Relaxed structures from a DFT study of an O vacancy holding one H in amorphous In-Ga oxide (In:Ga = 1:1)

They can include metastable forms and reference structures, such as a clean host or a free molecule. Learned potentials proposed many of the starting structures, and made any amorphous part.

A periodic cell (Ga36HIn36O107, charge -1), relaxed in HSE06:
180
Lattice="13.3057 0 0 0 13.3057 0 0 0 13.3057" pbc="T T T"
O 2.404 2.637 0.036
In 12.38 7.227 0.01
In 10.924 12.841 0.024
In 8.806 6.151 0.118
O 11.469 10.775 0.115
O 2.129 5.881 0.481
In 0.536 1.552 0.557
O 5.241 2.632 0.554
In 6.014 8.31 0.732
O 7.977 4.146 0.782
Ga 11.745 4.099 0.789
O 6.672 6.269 0.839
O 6.019 10.414 0.891
Ga 9.153 2.76 1.069
In 2.962 7.58 1.071
O 1.931 9.303 1.226
Ga 7.861 0.015 1.326
O 12.57 5.643 1.278
In 12.993 9.568 1.262
Ga 2.299 11.09 1.341
O 12.087 0.488 1.43
O 9.384 12.38 1.416
Ga 3.579 2.769 1.458
O 9.292 9.503 1.814
O 0.011 3.17 1.936
O 8.033 1.685 2.025
O 10.545 3.464 2.013
In 1.128 5.001 2.017
O 0.559 11.255 2.082
O 1.244 0.663 2.34
O 4.583 7.916 2.318
O 9.207 6.287 2.364
O 6.41 13.009 2.37
O 4.017 1.394 2.61
O 2.862 3.979 2.629
In 7.144 5.285 2.63
O 3.463 11.753 2.647
Ga 12.802 12.618 2.642
Ga 9.849 7.98 2.691
O 11.697 8.194 2.679
Ga 9.705 11.092 2.681
In 6.068 1.824 2.82
In 5.53 11.205 2.88
O 5.585 3.906 3.068
Ga 2.809 0.124 3.185
O 11.385 11.405 3.331
O 1.024 6.688 3.374
In 13.16 2.04 3.687
O 6.22 9.371 3.739
O 8.266 3.918 3.775
In 10.187 4.585 3.793
Ga 12.573 7.115 3.85
Ga 4.053 4.37 3.989
O 8.363 11.29 3.953
Ga 5.107 7.771 4.089
O 11.972 5.43 4.204
O 12.657 0.132 4.295
O 6.562 6.596 4.255
O 3.725 6.151 4.406
O 9.231 8.467 4.398
Ga 7.767 9.643 4.654
O 6.83 1.541 4.758
O 11.455 2.899 4.794
O 2.345 0.335 4.912
Ga 2.069 6.726 4.919
O 5.821 12.082 4.897
O 0.986 3.169 4.988
In 7.724 13.009 5.024
Ga 11.477 12.063 5.133
Ga 7.64 3.086 5.282
O 10.02 13.294 5.381
O 3.958 3.299 5.477
O 12.091 7.942 5.466
O 1.603 8.444 5.547
O 9.093 5.643 5.663
Ga 10.578 1.674 5.838
Ga 7.3 5.993 5.817
O 4.477 8.342 5.768
Ga 10.465 8.716 5.788
In 12.916 4.442 5.859
O 10.497 10.535 5.857
O 3.068 11.119 5.961
In 2.402 2.066 6.133
O 6.579 4.305 6.151
O 0.997 6.002 6.219
Ga 3.002 9.371 6.232
O 9.019 2.563 6.342
O 7.786 9.754 6.463
O 12.754 11.853 6.464
In 4.693 12.251 6.541
In 1.457 12.473 6.517
In 0.177 7.853 7.045
O 7.825 12.819 7.114
O 0.86 1.118 7.221
In 4.83 3.997 7.242
O 11.563 5.373 7.205
O 3.325 0.27 7.324
Ga 9.851 5.96 7.286
O 9.727 7.833 7.31
In 9.2 11.284 7.267
O 6.845 6.879 7.398
O 11.268 2.021 7.559
O 3.767 5.719 7.684
In 4.687 7.522 7.78
O 0.283 3.903 7.975
Ga 7.649 8.689 8
O 2.939 8.784 8.029
O 3.121 3.026 8.132
O 1.171 10.982 8.078
Ga 13.018 2.122 8.17
O 12.244 9.162 8.154
Ga 12.514 11.09 8.202
In 9.481 2.778 8.377
O 5.566 11.881 8.413
O 5.831 9.062 8.484
O 10.768 11.789 8.545
O 9.043 4.864 8.61
In 2.126 4.876 8.705
Ga 6.934 13.237 8.7
O 5.507 1.201 8.845
Ga 12.341 5.386 8.868
O 0.556 6.499 8.85
O 8.841 9.974 8.889
O 5.988 4.176 9.02
O 7.921 1.701 9.111
In 3.44 1.173 9.19
Ga 2.082 9.933 9.225
In 10.47 8.482 9.257
In 7.247 5.778 9.446
Ga 5.24 10.471 9.508
Ga 6.366 2.561 9.705
O 10.967 6.495 9.673
O 8.165 7.7 9.652
O 13.006 1.475 9.863
O 12.943 11.717 10.054
O 12.109 4.187 10.245
O 3.493 10.641 10.213
O 7.822 12.667 10.215
O 2.837 6.54 10.316
In 9.652 11.48 10.323
O 5.736 6.963 10.444
O 0.989 9.008 10.412
O 2.274 13.219 10.443
O 9.905 2.748 10.469
Ga 1.164 7.218 10.506
Ga 0.433 13.256 10.601
O 1.761 4.004 10.735
In 10.073 4.892 10.822
O 10.878 9.65 10.94
O 4.088 2.134 10.998
Ga 6.973 8.294 10.975
O 6.2 9.967 10.978
In 8.58 1.098 11.312
O 10.44 13.238 11.307
In 11.575 1.878 11.362
O 7.997 5.285 11.439
O 6.828 2.482 11.502
Ga 0.147 4.452 11.49
Ga 4.248 6.553 11.476
In 12.788 10.261 11.522
Ga 3.249 12.004 11.515
O 0.076 6.292 11.673
O 4.995 12.561 11.694
Ga 3.153 3.481 11.829
O 4.502 4.781 12.045
O 8.726 11.039 12.174
O 13.047 0.454 12.259
In 5.373 1.144 12.395
In 6.693 11.392 12.41
H 0.781 10.668 12.575
O 12.737 3.209 12.681
In 6.42 4.274 12.737
O 7.697 8.256 12.661
O 10.492 4.856 12.844
O 4.344 7.81 12.795
O 7.235 0.136 12.9
O 9.842 1.697 13.033
In 9.706 9.485 12.989
O 10.318 7.551 13.158
O 2.563 12.062 13.156

A periodic cell (Ga36HIn36O107, charge +1), relaxed in r2SCAN:
180
Lattice="13.3057 0 0 0 13.3057 0 0 0 13.3057" pbc="T T T"
O 11.661 10.944 0.044
In 10.978 13.021 0.043
In 8.806 6.176 0.112
In 12.793 7.327 0.179
O 10.372 7.612 0.378
In 0.581 1.612 0.527
O 5.277 2.674 0.574
O 1.562 6.347 0.627
Ga 11.62 4.226 0.678
In 6.048 8.307 0.713
O 8.01 4.152 0.789
O 6.693 6.286 0.837
O 2.462 9.435 0.824
O 6.152 10.381 0.869
Ga 9.172 2.757 1.122
In 3.078 7.442 1.228
Ga 2.188 11.285 1.22
Ga 7.849 0.026 1.309
Ga 3.589 2.905 1.388
O 12.45 5.666 1.383
O 9.437 12.489 1.433
O 12.173 0.577 1.581
In 12.302 9.871 1.75
O 9.577 9.636 1.784
O 1.483 0.18 1.873
O 8.04 1.679 2.048
O 0.221 3.074 2.001
O 10.628 3.451 2.019
In 1 5.006 2.174
O 0.63 11.034 2.228
O 6.331 13.031 2.268
O 2.99 4.316 2.398
O 9.2 6.21 2.431
O 4.653 7.894 2.374
O 3.544 11.783 2.413
Ga 9.91 7.919 2.475
O 3.936 1.566 2.617
In 7.164 5.292 2.645
Ga 13.126 12.664 2.596
Ga 9.668 11.218 2.718
In 6.041 1.846 2.776
O 11.765 8.14 2.771
In 5.564 11.172 2.826
Ga 2.912 0.116 3.083
O 5.607 3.93 3.066
O 11.457 11.322 3.227
O 1.066 6.663 3.528
In 12.774 2.081 3.633
O 6.237 9.352 3.735
O 8.264 3.862 3.769
In 10.149 4.648 3.811
Ga 4.07 4.426 3.934
O 8.297 11.311 3.92
Ga 12.62 7.075 3.98
O 12.021 5.368 4.208
Ga 5.135 7.774 4.174
O 12.792 0.072 4.265
O 6.595 6.607 4.28
O 9.273 8.455 4.256
O 3.778 6.186 4.451
Ga 7.81 9.598 4.608
O 6.736 1.515 4.739
O 2.343 0.297 4.774
O 11.276 2.887 4.85
O 0.859 3.143 4.844
O 5.76 12.078 4.845
Ga 2.134 6.667 5.074
Ga 11.561 12.012 5.084
In 7.656 12.999 5.053
Ga 7.587 3.045 5.255
O 10.076 13.213 5.338
O 3.864 3.338 5.393
O 12.084 7.908 5.542
O 9.104 5.612 5.669
O 1.589 8.375 5.654
Ga 10.424 8.683 5.715
Ga 7.3 5.958 5.832
O 4.487 8.358 5.84
O 10.515 10.51 5.773
Ga 10.476 1.603 5.901
In 12.904 4.39 5.9
O 3.003 11.084 5.933
In 2.309 2.059 5.976
O 6.555 4.278 6.141
Ga 2.987 9.348 6.296
O 8.879 2.415 6.373
O 1.088 5.877 6.366
O 7.851 9.751 6.416
O 12.774 11.731 6.445
In 4.63 12.246 6.498
In 1.419 12.464 6.45
O 0.742 1.12 7.059
In 0.155 7.795 7.134
O 7.872 12.817 7.131
O 3.221 0.262 7.236
In 4.785 3.955 7.196
O 11.59 5.447 7.191
In 9.284 11.293 7.24
Ga 9.855 5.971 7.296
O 9.704 7.848 7.284
O 6.854 6.861 7.403
O 11.178 1.985 7.598
O 3.766 5.724 7.638
In 4.691 7.514 7.88
Ga 7.694 8.683 7.949
O 3.032 3.018 8.035
O 0.186 3.843 7.993
O 2.909 8.795 8.108
Ga 12.956 2.039 8.15
O 1.161 11.09 8.204
O 12.292 9.138 8.28
Ga 12.552 11.049 8.27
In 9.355 2.739 8.383
O 5.529 11.893 8.373
O 5.88 9.082 8.456
O 9.013 4.847 8.582
In 2.058 4.895 8.555
O 10.847 11.785 8.582
O 5.436 1.198 8.719
Ga 6.903 13.228 8.687
Ga 12.309 5.332 8.884
O 0.513 6.49 8.908
O 8.869 9.998 8.878
O 5.918 4.153 9.011
In 3.361 1.176 9.097
O 7.823 1.65 9.183
In 10.453 8.474 9.27
Ga 2.064 9.964 9.293
In 7.199 5.756 9.392
Ga 5.259 10.473 9.472
O 10.931 6.464 9.636
O 8.19 7.688 9.619
Ga 6.2 2.525 9.741
O 12.969 1.359 9.832
O 3.523 10.688 10.189
O 12.071 4.135 10.277
O 2.843 6.563 10.294
In 9.659 11.488 10.349
O 12.969 11.561 10.313
O 7.709 12.591 10.251
O 5.7 7.004 10.359
O 2.228 0.006 10.46
O 9.823 2.763 10.465
Ga 1.172 7.213 10.542
O 1.087 9.039 10.627
O 1.736 4.012 10.67
In 9.984 4.897 10.749
Ga 0.381 13.185 10.694
O 4.174 2.163 10.883
Ga 6.989 8.298 10.911
O 10.824 9.55 11.038
O 6.177 9.954 10.984
In 8.543 1.104 11.304
In 11.558 1.956 11.295
O 10.4 13.283 11.278
O 7.93 5.314 11.414
Ga 4.258 6.552 11.436
O 6.798 2.495 11.515
Ga 0.143 4.467 11.479
Ga 3.146 12.018 11.467
Ga 3.166 3.476 11.696
O 0.034 6.301 11.672
In 12.804 10.073 11.728
O 4.817 12.542 12.002
O 4.46 4.794 12.075
O 8.76 11.068 12.224
O 12.95 0.522 12.301
In 5.354 1.166 12.437
In 6.708 11.429 12.357
O 7.779 8.198 12.588
O 12.725 3.278 12.725
In 6.435 4.287 12.733
O 1.917 11.628 12.736
O 10.423 4.941 12.762
O 4.352 7.703 12.848
O 7.241 0.163 12.874
In 9.659 9.408 12.92
O 9.898 1.733 13.057
O 2.449 2.661 13.249
H 2.569 9.469 13.169

A periodic cell (Ga36HIn36O107, charge +1), relaxed in HSE06:
180
Lattice="13.3057 0 0 0 13.3057 0 0 0 13.3057" pbc="T T T"
O 11.678 10.937 0.021
In 10.976 13.003 0.035
In 8.739 6.179 0.095
In 12.934 7.346 0.187
O 10.243 7.61 0.435
O 5.253 2.643 0.533
In 0.552 1.612 0.557
Ga 11.566 4.293 0.634
O 1.606 6.348 0.645
In 6.044 8.312 0.719
O 7.968 4.162 0.758
O 2.44 9.447 0.825
O 6.719 6.34 0.905
O 6.151 10.374 0.884
Ga 9.148 2.775 1.086
In 3.089 7.484 1.223
Ga 2.164 11.3 1.24
Ga 7.84 0.038 1.289
O 12.49 5.668 1.333
Ga 3.593 2.884 1.397
O 9.428 12.506 1.427
O 12.17 0.536 1.54
O 9.699 9.682 1.789
In 12.229 9.884 1.76
O 1.477 0.164 1.888
O 8.004 1.702 1.998
O 10.595 3.495 1.961
O 0.263 3.039 2.064
In 1.012 4.985 2.152
O 0.585 11.024 2.205
O 6.356 13.021 2.288
O 2.987 4.287 2.414
O 4.637 7.932 2.383
Ga 9.916 7.9 2.438
O 3.528 11.778 2.441
O 9.204 6.187 2.479
O 3.953 1.542 2.616
Ga 13.102 12.657 2.594
In 7.17 5.29 2.662
Ga 9.671 11.257 2.73
In 6.044 1.837 2.792
O 11.772 8.126 2.752
In 5.551 11.183 2.834
Ga 2.901 0.118 3.102
O 5.605 3.921 3.057
O 11.454 11.359 3.25
O 1.048 6.642 3.503
In 12.866 2.082 3.719
O 8.266 3.859 3.774
In 10.152 4.635 3.787
O 6.231 9.375 3.752
Ga 4.073 4.427 3.935
O 8.31 11.318 3.938
Ga 12.609 7.062 3.967
O 12.007 5.362 4.215
Ga 5.135 7.785 4.17
O 9.274 8.475 4.23
O 12.805 0.08 4.258
O 6.574 6.602 4.289
O 3.761 6.186 4.448
Ga 7.815 9.601 4.606
O 6.776 1.51 4.732
O 2.34 0.324 4.795
O 11.288 2.876 4.814
O 0.878 3.153 4.938
O 5.75 12.092 4.855
Ga 2.113 6.687 5.039
Ga 11.562 12.025 5.101
In 7.648 12.986 5.061
Ga 7.602 3.048 5.264
O 10.092 13.225 5.342
O 3.869 3.353 5.407
O 12.072 7.899 5.528
O 1.581 8.399 5.623
O 9.088 5.604 5.684
Ga 10.414 8.678 5.698
Ga 7.293 5.953 5.833
O 4.464 8.366 5.827
O 10.53 10.505 5.791
Ga 10.488 1.617 5.883
In 12.909 4.427 5.914
In 2.345 2.063 6.021
O 2.997 11.104 5.959
O 6.546 4.273 6.132
O 1.045 5.936 6.329
Ga 2.97 9.363 6.282
O 8.903 2.434 6.374
O 7.865 9.724 6.415
O 12.781 11.762 6.455
In 4.63 12.245 6.505
In 1.427 12.485 6.475
O 0.789 1.127 7.108
In 0.154 7.809 7.105
O 7.891 12.784 7.121
In 4.779 3.996 7.192
O 11.567 5.391 7.212
In 9.291 11.265 7.249
O 3.261 0.281 7.251
Ga 9.849 5.963 7.299
O 9.719 7.837 7.277
O 6.831 6.854 7.399
O 11.21 2.009 7.571
O 3.75 5.732 7.675
In 4.674 7.527 7.841
O 0.223 3.864 8.01
Ga 7.684 8.672 7.952
O 3.071 3.024 8.065
O 2.899 8.805 8.09
Ga 12.976 2.062 8.157
O 1.155 11.094 8.203
O 12.305 9.133 8.269
Ga 12.553 11.047 8.262
O 5.559 11.866 8.346
In 9.403 2.747 8.374
O 5.869 9.064 8.462
O 9.007 4.843 8.594
In 2.08 4.878 8.633
O 10.844 11.751 8.595
Ga 6.932 13.2 8.68
O 5.464 1.14 8.812
Ga 12.318 5.347 8.889
O 0.522 6.495 8.894
O 8.876 9.976 8.876
O 5.939 4.136 8.988
In 3.386 1.18 9.12
O 7.871 1.644 9.135
In 10.462 8.473 9.252
Ga 2.059 9.968 9.285
In 7.182 5.759 9.388
Ga 5.25 10.471 9.461
O 10.923 6.47 9.625
O 8.164 7.679 9.608
Ga 6.285 2.515 9.687
O 12.946 1.361 9.829
O 3.518 10.691 10.172
O 7.766 12.599 10.227
O 12.07 4.156 10.28
O 2.834 6.545 10.315
O 12.982 11.564 10.322
O 5.689 6.993 10.366
In 9.661 11.471 10.355
O 2.228 13.294 10.44
O 9.844 2.757 10.456
Ga 1.17 7.22 10.523
O 1.08 9.042 10.616
O 1.735 4.007 10.701
In 9.969 4.899 10.726
Ga 0.384 13.197 10.691
O 4.119 2.13 10.93
Ga 6.962 8.3 10.893
O 10.813 9.529 11.036
O 6.176 9.969 10.966
In 8.561 1.083 11.292
In 11.56 1.954 11.308
O 10.408 13.261 11.296
O 7.898 5.29 11.397
Ga 4.258 6.538 11.444
O 6.803 2.455 11.477
Ga 0.134 4.469 11.488
Ga 3.148 12.015 11.463
Ga 3.153 3.457 11.737
O 0.066 6.302 11.673
In 12.781 10.066 11.708
O 4.823 12.52 11.993
O 4.465 4.777 12.073
O 8.742 11.037 12.212
O 12.968 0.559 12.29
In 5.353 1.142 12.397
In 6.696 11.401 12.378
O 7.738 8.206 12.565
O 12.694 3.303 12.741
In 6.424 4.223 12.69
O 10.371 4.987 12.728
O 1.95 11.631 12.752
O 7.231 0.135 12.855
O 4.363 7.688 12.856
In 9.638 9.391 12.917
O 9.867 1.735 13.033
H 2.514 9.512 13.172
O 2.413 2.681 13.289

A periodic cell (Ga36HIn36O107, charge +1), relaxed in r2SCAN:
180
Lattice="13.3057 0 0 0 13.3057 0 0 0 13.3057" pbc="T T T"
In 8.811 6.233 0.093
In 11.094 12.921 0.057
O 11.698 10.795 0.265
O 2.202 5.833 0.418
In 0.593 1.715 0.505
O 5.311 2.684 0.567
In 5.994 8.31 0.733
O 8.025 4.19 0.802
Ga 11.769 4.239 0.781
O 6.642 6.285 0.832
O 6.086 10.403 0.883
Ga 9.236 2.821 1.059
In 2.91 7.58 1.075
O 12.637 5.794 1.213
O 1.614 9.185 1.242
Ga 7.955 0.027 1.322
Ga 3.643 2.793 1.45
Ga 2.26 10.905 1.409
O 9.494 12.398 1.41
O 12.179 0.66 1.585
O 9.351 9.513 1.8
O 0.012 3.259 1.883
O 8.12 1.71 1.996
In 1.179 5.014 1.983
In 12.542 9.914 2.008
O 1.498 0.559 2.058
O 10.638 3.493 2.062
O 4.504 8.02 2.328
O 9.203 6.285 2.36
O 0.699 11.292 2.395
O 3.556 11.713 2.438
O 4.143 1.349 2.51
O 6.615 12.972 2.516
O 2.85 3.921 2.641
In 7.118 5.289 2.619
O 11.712 8.113 2.62
Ga 13.267 12.922 2.649
Ga 9.817 7.97 2.686
Ga 9.638 11.113 2.703
In 6.162 1.866 2.772
In 5.603 11.157 2.845
O 5.564 3.912 3.035
Ga 2.963 0.09 3.11
O 11.379 11.191 3.311
O 1.06 6.652 3.36
In 12.604 2.216 3.53
O 6.251 9.311 3.712
O 8.2 3.878 3.772
In 10.084 4.646 3.843
Ga 12.603 7.009 3.811
Ga 4.054 4.343 3.986
O 8.353 11.246 4.004
Ga 5.079 7.756 4.092
O 11.976 5.341 4.151
O 12.648 0.206 4.265
O 6.565 6.607 4.25
O 3.759 6.138 4.356
O 9.259 8.448 4.396
Ga 7.761 9.578 4.678
O 2.43 0.247 4.825
O 6.743 1.541 4.765
O 0.762 3.073 4.822
O 11.184 2.925 4.886
Ga 2.102 6.647 4.916
O 5.706 12.011 4.88
Ga 11.536 12.031 5.019
In 7.578 12.974 4.967
Ga 7.582 3.068 5.303
O 12.107 7.891 5.387
O 10.064 13.187 5.414
O 3.861 3.269 5.454
O 1.59 8.354 5.512
O 9.054 5.611 5.66
Ga 7.243 5.985 5.834
O 4.475 8.307 5.799
Ga 10.499 8.685 5.788
Ga 10.455 1.593 5.939
In 12.87 4.367 5.883
O 10.578 10.497 5.908
In 2.242 2.048 5.963
O 6.51 4.3 6.137
O 2.983 11.053 6.05
O 1.054 5.858 6.209
Ga 2.974 9.293 6.221
O 12.881 11.597 6.211
O 8.881 2.461 6.415
O 7.786 9.774 6.468
In 1.442 12.461 6.521
In 4.614 12.237 6.551
In 0.177 7.69 7.003
O 0.711 1.091 7.064
O 7.824 12.856 7.087
In 4.784 3.897 7.247
O 11.606 5.501 7.185
In 9.239 11.348 7.21
O 3.195 0.207 7.349
Ga 9.842 5.957 7.267
O 9.713 7.825 7.291
O 6.839 6.877 7.422
O 11.175 1.985 7.627
O 3.74 5.677 7.606
In 4.618 7.485 7.867
Ga 12.447 10.91 7.913
O 0.191 3.817 7.978
Ga 7.623 8.714 7.991
O 2.78 8.777 8.037
O 3.029 2.963 8.083
O 12.267 9.039 8.096
Ga 12.953 2.011 8.189
In 9.373 2.776 8.424
O 0.964 11.215 8.352
O 5.569 11.89 8.395
O 5.786 9.064 8.455
O 10.921 11.765 8.534
In 2.091 4.82 8.621
O 9.049 4.886 8.608
Ga 6.904 13.264 8.677
O 5.425 1.21 8.758
O 0.569 6.453 8.841
Ga 12.322 5.361 8.886
O 8.866 10.037 8.854
O 5.955 4.161 9.027
In 3.344 1.142 9.195
O 7.834 1.675 9.187
In 10.444 8.468 9.234
Ga 1.995 9.989 9.233
In 7.225 5.781 9.425
Ga 5.233 10.476 9.483
O 8.191 7.745 9.64
O 10.993 6.504 9.721
O 12.94 1.229 9.843
Ga 6.217 2.533 9.769
O 3.48 10.716 10.12
O 2.92 6.493 10.237
O 7.722 12.64 10.25
O 12.103 4.138 10.256
In 9.61 11.542 10.291
O 5.748 7.003 10.435
O 9.85 2.771 10.499
Ga 1.258 7.185 10.464
O 1.207 8.984 10.586
O 2.193 13.256 10.603
O 1.775 3.954 10.685
In 10.061 4.906 10.834
H 11.729 10.301 10.77
Ga 0.325 13.048 10.751
O 4.172 2.159 10.935
O 10.889 9.761 10.87
O 13.043 11.346 10.876
Ga 7.001 8.312 10.984
O 6.188 9.978 10.972
In 8.563 1.108 11.343
In 11.572 1.922 11.327
O 10.423 13.244 11.305
O 7.995 5.326 11.433
O 6.822 2.475 11.54
Ga 0.188 4.46 11.464
Ga 4.264 6.571 11.478
Ga 3.148 11.932 11.522
O 0.143 6.287 11.626
Ga 3.203 3.516 11.771
O 4.542 4.798 12.02
O 4.8 12.515 12.044
O 8.76 11.044 12.182
In 0.331 9.988 12.33
O 12.963 0.506 12.362
In 6.705 11.402 12.397
In 5.353 1.152 12.452
O 12.748 3.271 12.671
In 6.459 4.293 12.739
O 7.748 8.243 12.666
O 4.302 7.853 12.79
O 7.227 0.127 12.93
O 10.46 4.878 12.872
O 2.06 11.294 12.88
In 9.796 9.543 12.989
O 9.921 1.705 13.057
In 12.51 7.387 13.207
O 10.415 7.616 13.168
O 2.496 2.644 13.293

A periodic cell (Ga36HIn36O107, charge +1), relaxed in HSE06:
180
Lattice="13.3057 0 0 0 13.3057 0 0 0 13.3057" pbc="T T T"
O 2.438 2.665 0.031
In 11.069 12.901 0.044
In 8.79 6.241 0.084
O 11.633 10.792 0.27
O 2.21 5.826 0.436
In 0.541 1.726 0.537
O 5.275 2.654 0.54
In 5.993 8.292 0.727
O 7.995 4.188 0.77
Ga 11.717 4.272 0.758
O 6.662 6.294 0.849
O 6.065 10.379 0.895
Ga 9.195 2.816 1.043
In 2.935 7.561 1.074
O 12.638 5.791 1.182
Ga 7.919 0.032 1.298
O 1.676 9.156 1.272
Ga 2.26 10.88 1.409
O 9.457 12.406 1.398
O 12.152 0.605 1.532
Ga 3.626 2.783 1.455
O 9.35 9.533 1.817
O 13.302 3.249 1.938
O 8.067 1.713 1.966
O 10.582 3.538 2.008
In 1.167 5.006 1.968
In 12.488 9.92 1.988
O 1.44 0.595 2.123
O 9.197 6.291 2.349
O 4.528 7.989 2.324
O 0.662 11.278 2.323
O 4.112 1.353 2.532
O 3.524 11.722 2.455
O 6.57 12.966 2.472
O 2.851 3.932 2.642
In 7.121 5.28 2.612
O 11.707 8.123 2.633
Ga 13.209 12.89 2.615
Ga 9.808 7.971 2.675
Ga 9.628 11.141 2.701
In 6.131 1.845 2.781
In 5.577 11.168 2.847
O 5.568 3.898 3.039
Ga 2.924 0.1 3.132
O 11.373 11.224 3.303
O 1.04 6.632 3.355
In 12.794 2.198 3.637
O 6.234 9.342 3.736
O 8.216 3.896 3.769
In 10.111 4.616 3.821
Ga 12.596 7.015 3.821
Ga 4.053 4.342 3.984
O 8.353 11.269 4.013
Ga 5.09 7.754 4.084
O 12.678 0.191 4.25
O 11.965 5.355 4.178
O 6.563 6.599 4.245
O 3.75 6.133 4.371
O 9.254 8.463 4.386
O 6.785 1.536 4.746
Ga 7.762 9.595 4.674
O 11.255 2.91 4.849
O 2.445 0.266 4.863
O 0.841 3.108 4.926
Ga 2.09 6.662 4.896
O 5.695 12.044 4.883
Ga 11.541 12.035 5.029
In 7.574 12.969 4.994
Ga 7.601 3.071 5.29
O 12.101 7.898 5.392
O 10.097 13.203 5.414
O 3.888 3.283 5.471
O 1.586 8.371 5.497
O 9.066 5.612 5.659
Ga 7.261 5.978 5.82
O 4.459 8.321 5.776
Ga 10.489 8.683 5.779
Ga 10.492 1.609 5.909
In 12.887 4.398 5.906
O 10.586 10.496 5.908
In 2.31 2.046 6.038
O 6.528 4.295 6.133
O 2.977 11.071 6.074
O 1.031 5.906 6.194
Ga 2.962 9.309 6.205
O 12.886 11.621 6.224
O 8.928 2.49 6.381
O 7.807 9.761 6.466
In 1.444 12.479 6.544
In 4.606 12.243 6.553
In 0.18 7.708 6.993
O 0.747 1.101 7.096
O 7.853 12.833 7.083
In 4.79 3.957 7.239
O 11.598 5.461 7.208
In 9.254 11.325 7.221
Ga 9.846 5.95 7.266
O 9.732 7.816 7.289
O 3.225 0.228 7.375
O 6.834 6.873 7.403
O 11.209 2.01 7.598
O 3.737 5.698 7.648
In 4.628 7.505 7.807
Ga 12.453 10.908 7.912
O 0.227 3.831 8.001
Ga 7.628 8.706 7.989
O 2.794 8.787 8.017
O 3.075 2.979 8.115
O 12.28 9.039 8.093
Ga 12.973 2.029 8.199
In 9.416 2.781 8.395
O 0.967 11.206 8.351
O 5.598 11.867 8.362
O 5.793 9.049 8.456
O 10.922 11.743 8.541
O 9.047 4.879 8.604
In 2.112 4.816 8.688
Ga 6.929 13.244 8.668
O 0.573 6.461 8.842
O 5.449 1.153 8.871
Ga 12.33 5.377 8.899
O 8.881 10.019 8.851
O 5.973 4.155 9.006
O 7.869 1.684 9.117
In 3.366 1.15 9.229
In 10.454 8.467 9.223
Ga 2.011 9.987 9.221
In 7.221 5.786 9.418
Ga 5.242 10.472 9.468
O 8.175 7.739 9.628
Ga 6.299 2.534 9.718
O 10.98 6.507 9.714
O 12.922 1.224 9.839
O 3.493 10.717 10.103
O 7.789 12.662 10.212
O 12.099 4.155 10.263
O 2.897 6.465 10.269
In 9.619 11.525 10.297
O 5.749 6.989 10.44
O 9.868 2.755 10.475
Ga 1.249 7.188 10.467
O 1.226 8.985 10.575
O 2.194 13.228 10.588
O 1.755 3.962 10.726
In 10.043 4.897 10.81
H 11.723 10.289 10.777
Ga 0.33 13.058 10.763
O 10.889 9.751 10.863
O 13.045 11.357 10.91
O 4.095 2.127 10.995
Ga 6.99 8.308 10.973
O 6.193 9.984 10.959
In 8.574 1.097 11.329
In 11.571 1.915 11.331
O 10.425 13.226 11.324
O 7.981 5.307 11.412
O 6.82 2.452 11.505
Ga 0.164 4.474 11.485
Ga 4.269 6.55 11.475
Ga 3.149 11.916 11.517
O 0.127 6.303 11.63
Ga 3.175 3.505 11.816
O 4.539 4.779 12.024
O 4.796 12.496 12.052
O 8.726 11.011 12.159
O 12.97 0.546 12.349
In 0.348 9.976 12.317
In 5.35 1.137 12.415
In 6.681 11.371 12.425
O 12.712 3.292 12.695
In 6.45 4.259 12.712
O 7.73 8.231 12.654
O 10.442 4.938 12.832
O 4.315 7.825 12.79
O 7.214 0.104 12.897
O 2.074 11.262 12.875
O 9.879 1.718 13.031
In 9.779 9.556 13.007
In 12.484 7.396 13.197
O 10.398 7.643 13.215
